Relaxed structures: I4/mcm Mo2B(211) on P6/mmm YSi2(10-10)

2 cells of Mo2B(211) on 4 of YSi2(10-10), with [11-3] along [0001]; the film is strained by −0.1% and −2.4% in the plane and +0.9% along its normal. The learned potential PET-MAD placed the film on the substrate, for up to three pairs of terminations. DFT then relaxed up to 6 Å on each side of the interface, with the rest of the substrate held and the rest of the film rigid, and the same atoms of each slab alone.

The interface (24 B, 48 Mo, 32 Si and 16 Y atoms), relaxed in r2SCAN+rVV10:
120
Lattice="-7.9507 0 0 -3.9753 -8.1334 0 0 0 40.32" pbc="T T F"
Si -9.938 -4.069 7.185
Si -5.963 -4.069 7.185
Si -5.963 -0.002 7.185
Si -1.988 -0.002 7.185
Y -7.95 -6.099 8.269
Y -3.975 -6.099 8.269
Y -7.95 -2.033 8.269
Y -3.975 -2.033 8.269
Si -9.937 -4.069 9.462
Si -5.961 -4.069 9.462
Si -5.961 -0.002 9.462
Si -1.986 -0.002 9.462
Si -9.937 -6.104 10.663
Si -5.962 -6.104 10.663
Si -5.962 -2.037 10.663
Si -1.987 -2.037 10.663
Y -7.952 -4.068 11.865
Y -3.976 -4.068 11.865
Y -3.976 -0.001 11.865
Y -0.001 -0.001 11.865
Si -9.938 -6.1 12.979
Si -5.963 -6.1 12.979
Si -5.963 -2.033 12.979
Si -1.988 -2.033 12.979
Si -5.963 -4.067 14.153
Si -1.988 -4.067 14.153
Si -5.963 0 14.153
Si -1.988 0 14.153
Y -3.969 -6.138 15.249
Y -7.932 -2.03 15.25
Y -7.936 -6.156 15.253
Y -3.996 -2.066 15.256
Si -6.08 -4.133 16.436
Si -9.896 -8.065 16.521
Si -9.837 -4.118 16.49
Si -2.028 -0.231 16.506
Si -5.94 -6.254 17.561
Si -5.938 -2.066 17.586
Si -9.889 -6.117 17.871
Si -2 -2.19 17.994
Y -4.039 -4.141 18.31
Y -7.969 -0.261 18.605
Y -7.91 -8.068 18.917
Y -7.786 -4.145 18.933
Si -5.696 -6.215 19.941
Si -5.583 -2.162 19.956
Si -3.159 -6.242 20.056
Si -2.319 -3.293 20.342
B -6.603 -7.793 21.407
Mo -4.455 -4.311 21.35
B -8.575 -3.762 21.48
Mo -6.387 -0.223 21.476
Mo -7.158 -5.583 21.82
Mo -3.802 -1.609 21.807
Mo -1.148 -1.534 21.767
Mo -9.753 -5.676 21.947
B -8.3 -7.529 22.122
Mo -4.554 -6.966 22.141
Mo -6.582 -2.834 22.152
B -2.483 -3.476 22.448
B -4.705 -3.101 23.494
B -10.683 -7.183 23.555
Mo -6.557 -7.801 23.705
Mo -8.538 -3.72 23.756
Mo -5.91 -5.031 24.03
Mo -3.306 -4.98 24
Mo -7.913 -0.987 24.041
Mo -5.258 -0.89 23.953
Mo -8.591 -6.309 24.395
Mo -2.644 -2.207 24.395
B -4.52 -6.907 24.509
B -6.481 -2.819 24.501
B -6.689 -6.531 25.728
B -8.712 -2.456 25.757
Mo -10.608 -7.155 25.871
Mo -4.641 -3.08 25.853
Mo -7.328 -4.354 26.212
Mo -1.366 -0.28 26.215
Mo -9.968 -4.362 26.264
Mo -4.007 -0.286 26.259
Mo -4.675 -5.636 26.624
Mo -6.662 -1.569 26.624
B -8.65 -6.242 26.805
B -2.687 -2.175 26.805
B -10.692 -5.925 27.914
B -4.729 -1.858 27.914
Mo -6.713 -6.529 28.092
Mo -8.7 -2.462 28.092
Mo -9.389 -7.798 28.448
Mo -3.426 -3.732 28.448
Mo -4.063 -7.839 28.473
Mo -6.051 -3.772 28.473
Mo -8.743 -4.988 28.785
Mo -2.78 -0.922 28.785
B -4.644 -5.65 28.936
B -6.631 -1.583 28.936
B -6.955 -5.284 30.205
B -0.992 -1.217 30.205
Mo -10.742 -5.882 30.351
Mo -4.779 -1.815 30.351
Mo -8.141 -7.256 30.727
Mo -5.436 -7.086 30.68
Mo -2.178 -3.19 30.727
Mo -7.423 -3.02 30.68
Mo -4.883 -4.365 30.92
Mo -6.87 -0.298 30.92
B -8.623 -5.005 31.082
B -2.66 -0.938 31.082
Mo -6.848 -5.268 32.551
Mo -0.885 -1.202 32.551
B -3.18 -4.613 32.651
B -5.168 -0.546 32.651
Mo -9.557 -6.43 32.755
Mo -3.594 -2.364 32.755
Mo -4.305 -6.566 32.905
Mo -6.293 -2.5 32.905
Mo -7.006 -7.838 32.994
Mo -8.994 -3.772 32.994
B -4.851 -4.304 33.169
B -6.839 -0.237 33.169

The strained slab of I4/mcm Mo2B(211) alone (24 B and 48 Mo atoms), relaxed in r2SCAN+rVV10:
72
Lattice="-7.9507 0 0 -3.9753 -8.1334 0 0 0 25.6" pbc="T T F"
B -6.483 -7.797 6.926
B -8.47 -3.73 6.926
Mo -4.338 -4.311 7.136
Mo -6.325 -0.245 7.136
Mo -7.059 -5.571 7.246
Mo -1.096 -1.505 7.246
B -8.161 -7.552 7.366
Mo -9.698 -5.714 7.368
B -2.198 -3.486 7.367
Mo -3.735 -1.647 7.368
Mo -4.516 -6.866 7.559
Mo -6.504 -2.799 7.559
B -10.671 -7.145 9.028
B -4.708 -3.078 9.028
Mo -6.524 -7.776 9.212
Mo -8.512 -3.71 9.212
Mo -3.229 -4.901 9.404
Mo -5.216 -0.834 9.404
Mo -5.914 -5.027 9.481
Mo -7.902 -0.961 9.481
Mo -8.565 -6.273 9.785
Mo -2.602 -2.207 9.785
B -4.465 -6.856 9.928
B -6.453 -2.79 9.928
B -6.698 -6.509 11.198
B -8.685 -2.442 11.198
Mo -10.579 -7.146 11.326
Mo -4.616 -3.079 11.326
Mo -9.94 -4.34 11.712
Mo -7.299 -4.339 11.663
Mo -3.977 -0.273 11.712
Mo -1.336 -0.272 11.663
Mo -4.649 -5.625 12.068
Mo -6.637 -1.558 12.068
B -8.625 -6.23 12.248
B -2.662 -2.164 12.248
B -10.666 -5.913 13.357
B -4.703 -1.847 13.357
Mo -6.687 -6.518 13.535
Mo -8.675 -2.451 13.535
Mo -9.364 -7.787 13.891
Mo -4.038 -7.827 13.916
Mo -6.025 -3.761 13.916
Mo -3.401 -3.72 13.891
Mo -8.717 -4.977 14.228
Mo -2.754 -0.91 14.228
B -4.618 -5.639 14.38
B -6.606 -1.572 14.38
B -6.929 -5.273 15.648
B -0.966 -1.206 15.648
Mo -10.717 -5.871 15.795
Mo -4.754 -1.804 15.795
Mo -5.41 -7.075 16.123
Mo -7.398 -3.008 16.123
Mo -8.116 -7.245 16.17
Mo -2.153 -3.179 16.17
Mo -4.857 -4.353 16.363
Mo -6.845 -0.286 16.363
B -8.597 -4.994 16.526
B -2.634 -0.927 16.526
Mo -6.822 -5.257 17.994
Mo -0.859 -1.19 17.994
B -3.155 -4.601 18.095
B -5.142 -0.535 18.095
Mo -9.532 -6.419 18.198
Mo -3.569 -2.352 18.198
Mo -4.279 -6.555 18.348
Mo -6.267 -2.488 18.348
Mo -6.98 -7.827 18.437
Mo -8.968 -3.76 18.437
B -4.825 -4.293 18.612
B -6.813 -0.226 18.612
